Relaxed structures: I41md NbP(001) on I4/mmm CaO2(001)

1 cell of NbP(001) on 1 of CaO2(001), with [100] along [100]; the film is strained by −1.8% and −1.8% in the plane and +1.8% along its normal. The learned potential PET-MAD placed the film on the substrate, for up to three pairs of terminations. DFT then relaxed up to 6 Å on each side of the interface, with the rest of the substrate held and the rest of the film rigid, and the same atoms of each slab alone.

The interface (6 Ca, 5 Nb, 12 O and 5 P atoms), relaxed in r2SCAN+rVV10:
28
Lattice="3.2731 0 0 0 3.2731 0 0 0 48" pbc="T T F"
O 3.271 3.264 7.371
Ca 1.634 1.629 8.194
O 0 3.267 8.88
O 1.622 1.641 10.733
Ca 3.264 0.001 11.495
O 1.637 1.637 12.231
O 0 0 14.044
Ca 1.637 1.637 14.796
O 0 0 15.547
O 1.637 1.637 17.361
Ca 0 0 18.113
O 1.637 1.637 18.864
O 0 0 20.678
Ca 1.638 1.5 21.549
O 0.003 3.086 22.14
O 1.639 1.508 24.211
Ca 0.002 3.151 24.405
O 0.004 3.084 26.836
Nb 1.64 3.08 27.941
P 0.004 1.443 29.116
Nb 0.004 3.079 30.98
P 1.641 1.442 31.982
Nb 0.004 1.44 33.907
P 1.643 3.078 34.885
Nb 1.647 1.44 36.787
P 0.009 3.075 37.784
Nb 1.65 3.072 39.727
P 0.011 1.437 40.66

The slab of I4/mmm CaO2(001) alone (6 Ca and 12 O atoms), relaxed in r2SCAN+rVV10:
18
Lattice="3.2731 0 0 0 3.2731 0 0 0 32" pbc="T T F"
O 3.271 3.264 6.92
Ca 1.634 1.629 7.742
O 0 3.267 8.429
O 1.622 1.641 10.282
Ca 3.264 0.001 11.044
O 1.637 1.637 11.779
O 0 0 13.593
Ca 1.637 1.637 14.345
O 0 0 15.096
O 1.637 1.637 16.91
Ca 0 0 17.662
O 1.637 1.637 18.413
O 0 0 20.227
Ca 1.642 1.606 20.988
O 0.011 3.21 21.717
O 1.628 1.637 23.55
Ca 3.266 3.268 24.247
O 1.635 1.62 25.055

The strained slab of I41md NbP(001) alone (5 Nb and 5 P atoms), relaxed in r2SCAN+rVV10:
10
Lattice="3.2731 0 0 0 3.2731 0 0 0 25.6" pbc="T T F"
Nb 1.645 3.061 6.537
P 0.009 1.424 7.405
Nb 0.01 3.061 9.325
P 1.647 1.425 10.317
Nb 0.011 1.425 12.232
P 1.649 3.063 13.21
Nb 1.653 1.425 15.112
P 0.015 3.06 16.108
Nb 1.656 3.057 18.051
P 0.017 1.421 18.985
